Relaxed structures: amorphous Ge19Se81

A learned potential made each cell by melting and quenching, and set its density. DFT then relaxed only the atoms.

A cell of the glass (Ge15Se64), relaxed in r2SCAN-D3:
79
Lattice="13.6705 0 0 0 13.6705 0 0 0 13.6705" pbc="T T T"
Ge 8.977 7.325 0.396
Se 1.611 12.803 0.431
Se 7.871 0.053 0.481
Se 6.756 10.024 0.47
Se 5.86 3.36 1.126
Se 10.831 8.53 1.276
Ge 7.898 4.539 1.369
Se 9.154 11.949 1.468
Se 13.32 12.821 1.798
Se 2.086 5.694 2.124
Se 7.437 6.756 2.112
Se 5.178 12.231 2.636
Se 11.814 5.181 2.741
Se 4.177 8.606 2.669
Se 8.801 2.863 2.767
Se 13.313 10.759 2.937
Se 10.354 13.357 2.952
Se 0.926 2.391 3.286
Se 3.549 10.71 3.349
Se 2.75 3.846 3.398
Se 1.27 7.37 3.551
Ge 10.343 4.001 4.146
Se 6.801 12.288 4.325
Ge 12.995 6.344 4.42
Se 9.724 7.523 4.567
Se 5.278 7.604 4.55
Se 10.275 11.709 4.718
Se 4.173 1.19 5.048
Se 0.408 11.228 5.04
Se 11.265 2.064 5.213
Ge 13.532 2.802 5.383
Se 11.8 8.158 5.434
Se 9.175 5.506 5.622
Se 12.024 12.217 6.062
Ge 5.638 13.373 6.111
Se 13.517 4.981 6.285
Se 3.945 8.167 6.346
Se 7.579 9.788 6.524
Se 3.606 4.517 6.661
Ge 3.104 2.197 6.943
Se 0.835 1.436 7.054
Se 7.099 2.924 7.308
Se 7.446 0.634 7.432
Ge 5.372 9.832 7.367
Se 4.255 11.913 7.411
Se 10.537 6.132 8.55
Ge 8.011 8.813 8.659
Se 11.216 1.524 8.922
Se 4.26 5.142 8.864
Se 13.437 11.622 8.934
Se 3.938 1.417 9.002
Se 8.256 6.476 9.016
Se 9.684 12.044 9.035
Ge 5.536 3.171 9.117
Se 10.067 9.738 9.466
Se 5.855 9.14 9.609
Se 0.613 3.626 9.903
Ge 11.726 13.023 9.851
Se 1.584 12.196 10.309
Se 11.598 6.472 10.624
Se 10.524 2.683 10.826
Se 6.435 12.562 10.781
Se 6.715 2.975 11.15
Ge 12.318 4.252 11.082
Se 4.84 6.084 11.887
Ge 1.575 4.326 11.954
Se 8.45 13.402 11.963
Se 12.033 13.202 12.175
Se 2.575 6.465 12.342
Ge 0.347 11.887 12.326
Se 4.773 12.475 12.326
Se 8.047 8.876 12.499
Se 13.525 9.539 12.53
Ge 5.084 3.834 12.623
Se 3.055 2.64 12.7
Se 11.195 9.536 12.773
Se 4.681 10.196 13.12
Se 9.249 5.115 13.161
Se 13.276 4.537 13.256

A cell of the glass (Ge15Se64), relaxed in r2SCAN-D3:
79
Lattice="13.6705 0 0 0 13.6705 0 0 0 13.6705" pbc="T T T"
Se 10.997 2.671 0.54
Ge 9.229 8.561 0.477
Ge 5.836 10.217 0.493
Se 8.681 6.261 0.563
Se 0.895 3.503 0.812
Se 5.135 12.453 0.763
Se 1.451 7.12 1.177
Se 3.979 9.001 1.183
Se 11.456 8.818 1.252
Se 13.491 5.472 1.431
Ge 5.284 7.099 1.787
Se 5.76 2.235 1.895
Se 8.666 13.511 2.048
Se 7.664 9.661 2.111
Ge 9.447 2.069 2.223
Se 7.603 3.628 2.299
Se 13.269 0.428 2.407
Se 3.979 5.432 2.824
Se 1.792 13.647 3.002
Se 5.091 12.417 3.125
Ge 6.697 0.495 3.191
Se 11.169 7.614 3.246
Se 12.739 2.48 3.502
Se 6.76 7.856 3.488
Se 1.124 10.287 3.635
Se 2.61 8.62 4.202
Se 10.587 2.211 4.343
Se 10.131 9.403 4.48
Se 5.462 5.366 4.687
Se 1.748 12.235 4.861
Se 7.135 1.589 5.241
Se 2.109 3.614 5.274
Se 1.268 7.128 5.444
Se 8.157 11.485 5.565
Se 11.818 12.328 5.643
Se 3.211 1.598 5.822
Ge 3.705 5.019 6.374
Se 11.741 6.56 6.359
Ge 11.162 8.899 6.575
Ge 7.854 13.558 6.725
Se 6.273 8.445 6.846
Se 12.966 10.45 6.932
Se 8.234 5.185 7.207
Se 2.471 6.758 7.417
Ge 7.854 10.12 7.487
Ge 11.591 13.464 7.638
Se 9.544 0.932 8.016
Se 13.23 1.494 7.952
Se 10.412 5.507 7.974
Se 3.357 1.991 8.101
Se 4.878 3.819 8.073
Se 5.977 13.126 8.115
Se 6.82 6.721 8.321
Se 9.745 9.089 8.446
Se 0.12 8.525 8.737
Se 7.272 11.567 9.274
Se 12.212 11.843 9.348
Se 1.553 12.276 9.541
Se 3.786 9.689 9.827
Ge 1.38 9.956 10.015
Ge 12.907 1.638 10.288
Se 6.713 2.157 10.465
Se 3.811 11.981 10.455
Se 11.285 3.311 10.67
Se 1.436 2.046 11.107
Se 12.086 13.301 11.276
Se 0.002 5.867 11.438
Se 3.586 7.059 11.464
Se 9.152 0.042 11.763
Se 7.81 3.674 11.901
Se 6.769 0.379 11.961
Se 6.597 9.742 11.977
Ge 9.753 2.309 12.201
Ge 1.368 4.125 12.223
Se 3.65 4.816 12.296
Se 0.77 9.721 12.318
Se 8.903 10.078 12.346
Ge 1.431 7.481 12.47
Se 6.472 6.431 13.491

A cell of the glass (Ge15Se64), relaxed in r2SCAN-D3:
79
Lattice="13.6705 0 0 0 13.6705 0 0 0 13.6705" pbc="T T T"
Se 11.812 8.482 0.043
Se 0.621 12.248 0.008
Se 0.668 2.399 0.864
Se 5.381 6.144 0.883
Se 0.333 8.317 0.969
Se 3.897 10.538 1.094
Se 7.363 9.323 1.343
Se 10.582 7.177 1.524
Ge 4.461 12.853 1.476
Se 3.138 5.757 1.57
Ge 7.648 1.508 2.125
Ge 6.13 7.705 2.534
Se 10.344 11.155 2.518
Se 6.58 13.052 2.515
Se 2.556 0.032 2.644
Ge 9.368 8.988 2.575
Se 9.84 1.076 2.966
Se 0.287 9.318 3.047
Se 3.375 2.178 3.067
Se 7.018 3.128 3.745
Se 4.355 8.665 3.829
Se 7.702 6.479 3.856
Se 13.24 7.311 4.223
Se 10.462 4.785 4.35
Ge 9.226 2.756 4.547
Se 11.374 11.197 4.605
Se 8.73 8.389 4.781
Se 4.661 5.286 5.287
Se 3.076 2.388 5.459
Se 2.359 4.574 5.531
Se 4.779 7.495 5.849
Se 9.308 11.833 5.767
Se 12.111 4.319 5.94
Se 1.056 11.384 5.871
Se 4.315 13.249 6.115
Se 0.361 7.564 6.343
Se 6.489 0.34 6.546
Se 9.356 2.037 6.832
Se 2.516 9.866 6.88
Se 13.012 0.495 7.298
Se 12.067 8.62 7.315
Se 12.894 11.772 7.335
Ge 10.594 3.908 7.72
Ge 4.075 11.441 7.662
Se 6.081 10.243 7.766
Se 9.76 12.159 8.005
Se 9.187 5.704 8.331
Ge 6.091 1.141 8.757
Se 3.771 1.777 8.792
Se 4.343 5.711 9.101
Ge 12.644 1.087 9.531
Se 12.168 3.412 9.459
Se 9.274 10.19 9.462
Se 12.548 8.652 9.579
Se 3.236 12.508 9.647
Se 2.11 6.061 9.675
Se 6.939 3.097 9.818
Ge 7.063 11.014 9.766
Ge 4.639 3.603 10.118
Se 12.34 6.448 10.353
Se 7.047 13.319 10.354
Ge 9.923 6.176 10.597
Se 11.128 13.368 10.733
Se 0.978 1.246 10.821
Se 2.621 10.542 10.904
Se 8.852 7.968 11.494
Se 6.132 9.807 11.655
Se 0.39 11.094 11.698
Se 2.252 7.123 11.77
Se 10.088 4.207 12.032
Se 4.024 3.509 12.415
Ge 4.449 11.181 12.555
Se 11.311 0.908 12.736
Se 4.522 13.517 12.842
Ge 0.01 0.795 12.903
Ge 2.399 5.147 13.067
Se 0.164 4.351 13.326
Se 7.34 2.259 13.549
Se 8.333 4.417 13.628

A cell of the glass (Ge15Se64), relaxed in r2SCAN-D3:
79
Lattice="13.6705 0 0 0 13.6705 0 0 0 13.6705" pbc="T T T"
Se 10.34 10.505 0.036
Ge 2.565 10.317 0.501
Ge 11.031 8.282 0.716
Se 1.475 1.356 0.88
Se 3.05 8.073 1.059
Se 10.195 0.832 1.366
Se 0.398 10.679 1.392
Se 5.342 8.093 1.456
Se 1.994 4.8 1.903
Se 3.804 11.805 1.889
Se 6.717 13.471 2.198
Se 12.231 3.258 2.261
Se 8.226 1.531 2.485
Se 13.561 5.233 2.813
Se 0.733 0.485 2.931
Ge 1.672 11.981 2.906
Se 11.019 7.841 3.048
Se 10.296 4.2 3.111
Se 8.112 10.079 3.128
Se 11.756 11.733 3.659
Ge 10.278 9.862 4.029
Se 4.378 1.658 4.099
Se 5.242 3.859 4.101
Ge 3.045 4.778 4.065
Ge 7.321 12.1 4.114
Se 3.122 7.133 4.488
Se 9.901 3.033 5.132
Se 1.788 11.185 5.13
Se 1.54 3.405 5.331
Se 9.033 13.151 5.316
Se 6.736 7.289 5.48
Ge 13.134 11.367 5.59
Se 5.729 11.284 5.7
Se 3.13 1.81 6.052
Se 4.495 7.436 6.335
Se 11.772 3.637 6.386
Se 12.602 9.207 6.444
Se 10.271 9.453 6.363
Se 11.63 5.944 6.582
Se 7.605 5.729 6.945
Se 5.613 13.119 7.149
Se 12.704 12.998 7.28
Ge 7.959 13.455 7.386
Se 8.502 1.958 8.157
Ge 10.623 6.242 8.726
Se 8.418 7.116 8.69
Se 0.441 3.759 8.776
Se 4.118 4.607 8.769
Se 0.358 11.801 8.813
Se 4.611 2.334 9.114
Se 9.091 12.207 9.068
Se 2.225 13.223 9.212
Se 3.047 7.999 9.313
Se 5.395 7.914 9.613
Ge 9.591 0.712 9.878
Se 10.185 4.263 9.921
Se 12.027 7.619 10.03
Se 6.178 10.139 9.962
Se 11.943 0.994 10.176
Ge 2.184 4.633 10.17
Ge 12.346 3.352 10.292
Se 1.994 6.842 11.056
Ge 4.627 2.363 11.492
Ge 2.434 12.978 11.591
Se 9.311 10.101 11.698
Se 2.78 10.629 11.845
Se 8.415 0.989 11.927
Se 2.524 3.284 12.088
Ge 11.971 6.459 12.104
Se 6.947 10.514 12.114
Se 4.609 0.092 12.172
Se 13.02 4.333 12.36
Se 0.506 0.199 12.741
Se 6.318 3.554 12.655
Se 4.799 5.449 12.791
Se 6.086 7.369 12.996
Se 9.995 2.202 13.17
Se 9.886 6.546 13.229
Se 13.227 7.884 13.507

A cell of the glass (Ge15Se64), relaxed in r2SCAN-D3:
79
Lattice="13.6705 0 0 0 13.6705 0 0 0 13.6705" pbc="T T T"
Se 1.262 13.389 0.081
Se 9.803 3.532 0.226
Se 4.269 9.131 0.54
Ge 1.109 4.463 0.818
Ge 7.744 10.594 0.902
Se 11.051 9.299 1.012
Se 6.279 12.513 1.036
Ge 4.819 5.332 1.194
Se 9.977 11.385 1.216
Se 3.441 1.989 1.273
Se 1.034 11.365 1.361
Se 12.967 5.813 1.604
Se 5.41 3.125 1.846
Se 1.775 3.014 2.571
Ge 5.259 8.6 2.627
Se 7.583 9.071 2.717
Se 9.025 1.184 2.775
Se 8.773 5.043 3.042
Se 4.686 6.41 3.32
Se 13.608 9.191 3.491
Se 4.129 10.269 3.93
Se 11.931 12.422 4.222
Se 7.988 13.304 4.236
Ge 8.699 3.004 4.283
Se 5.924 0.691 4.372
Se 12.195 2.783 4.642
Se 1.976 12.371 4.618
Se 1.107 7.578 4.725
Se 8.492 6.466 4.934
Ge 0.031 11.023 5.015
Se 10.422 7.681 5.253
Ge 12.668 0.621 5.456
Se 6.633 2.662 5.463
Se 1.358 0.766 5.555
Se 5.259 10.501 5.925
Se 10.33 3.194 6.009
Se 9.592 11.148 6.637
Ge 13.63 7.825 6.775
Se 11.606 6.608 7.091
Se 13.439 10.17 7.212
Se 3.923 9.279 7.492
Se 12.177 0.366 7.768
Se 7.644 7.849 7.985
Se 8.083 0.472 8.113
Se 4.506 1.566 8.053
Ge 10.114 12.921 8.119
Se 3.635 13.04 8.126
Se 8.439 4.343 8.236
Se 1.525 6.786 8.262
Se 6.09 4.564 8.426
Ge 8.634 9.938 8.45
Ge 5.754 8.941 8.965
Se 2.754 2.69 9.084
Se 6.732 11.06 9.317
Se 0.09 5.401 9.448
Ge 8.544 2.311 9.537
Se 10.465 9.767 9.952
Se 0.757 12.074 10.308
Se 10.396 12.078 10.37
Ge 2.885 13.135 10.391
Se 10.749 2.073 10.513
Se 4.686 7.741 10.728
Se 6.121 4.665 10.764
Se 13.11 7.049 11.111
Se 2.977 1.702 11.222
Se 6.802 2.439 11.158
Se 11.076 6.131 11.729
Se 4.07 11.64 11.82
Se 13.374 13.28 12.07
Se 7.747 9.555 12.444
Se 5.952 12.964 12.467
Se 10.252 1.541 12.733
Se 13.634 3.324 12.734
Ge 5.877 8.173 12.763
Se 12.348 9.626 12.766
Se 2.959 5.497 13.396
Ge 11.867 4.703 13.469
Se 0.916 9.604 13.532
Se 6.702 6.129 13.656

A cell of the glass (Ge15Se64), relaxed in r2SCAN-D3:
79
Lattice="13.6705 0 0 0 13.6705 0 0 0 13.6705" pbc="T T T"
Se 0.038 2.048 0.119
Ge 12.826 7.927 0.094
Se 8.84 10.825 0.115
Se 12.833 11.476 0.084
Se 0.306 5.861 0.162
Se 5.645 2.174 0.299
Ge 6.649 11.673 0.405
Ge 8.761 3.542 0.46
Se 2.347 1.708 0.554
Se 2.84 13.147 0.552
Se 0.51 9.721 0.859
Se 4.91 10.157 1.03
Ge 11.919 5.205 1.142
Se 3.743 5.452 1.51
Se 10.985 7.356 1.52
Se 10.542 0.536 1.57
Se 7.633 5.307 1.577
Ge 5.636 4.035 1.824
Ge 12.501 1.801 2.176
Se 8.966 2.07 2.311
Se 6.857 12.88 2.425
Ge 4.961 11.559 2.991
Se 12.075 3.95 3.134
Se 3.008 12.866 3.241
Se 13.258 12.192 3.531
Ge 3.623 6.284 3.724
Se 2.408 8.334 3.709
Se 5.569 2.866 3.917
Se 0.019 0.801 3.988
Se 3.262 2.743 4.162
Se 5.897 6.662 4.308
Se 5.573 10.408 4.969
Se 9.915 11.723 5.091
Se 2.571 4.761 5.217
Se 12.198 11.349 5.424
Ge 3.509 9.41 5.538
Se 8.757 4.155 5.614
Se 11.423 6.982 5.568
Se 9.678 0.298 5.73
Se 3.007 12.943 5.783
Se 1.965 10.985 6.449
Ge 5.731 6.724 6.648
Se 6.332 1.38 6.971
Ge 10.225 5.469 6.96
Se 7.698 7.959 7.23
Ge 7.383 3.436 7.421
Se 12.733 7.645 7.408
Se 3.825 7.932 7.372
Ge 8.215 0.071 7.602
Se 1.013 2.263 7.593
Se 13.505 0.246 7.815
Se 5.394 4.68 7.789
Se 0.042 5.58 7.867
Se 7.62 11.483 7.962
Se 11.746 4.314 8.418
Se 3.021 1.542 8.528
Se 8.975 6.604 8.635
Se 5.373 11.857 8.701
Se 8.864 3.217 9.326
Se 8.731 0.904 9.766
Ge 0.397 13.513 10.111
Se 0.952 11.187 10.255
Se 2.262 7.258 10.386
Se 2.07 4.876 10.492
Se 10.974 12.06 10.517
Se 2.218 1.296 10.739
Se 5.532 6.041 10.688
Se 5.125 11.147 10.871
Se 12.128 0.211 11.491
Se 4.138 4.366 11.549
Se 12.22 8.367 11.494
Ge 12.664 10.686 11.501
Se 8.521 9.906 11.643
Se 8.034 7.707 12.014
Se 5.969 12.961 12.172
Se 2.875 8.203 12.321
Se 7.269 2.84 12.414
Se 5.617 7.51 12.554
Se 10.764 4.09 13.041
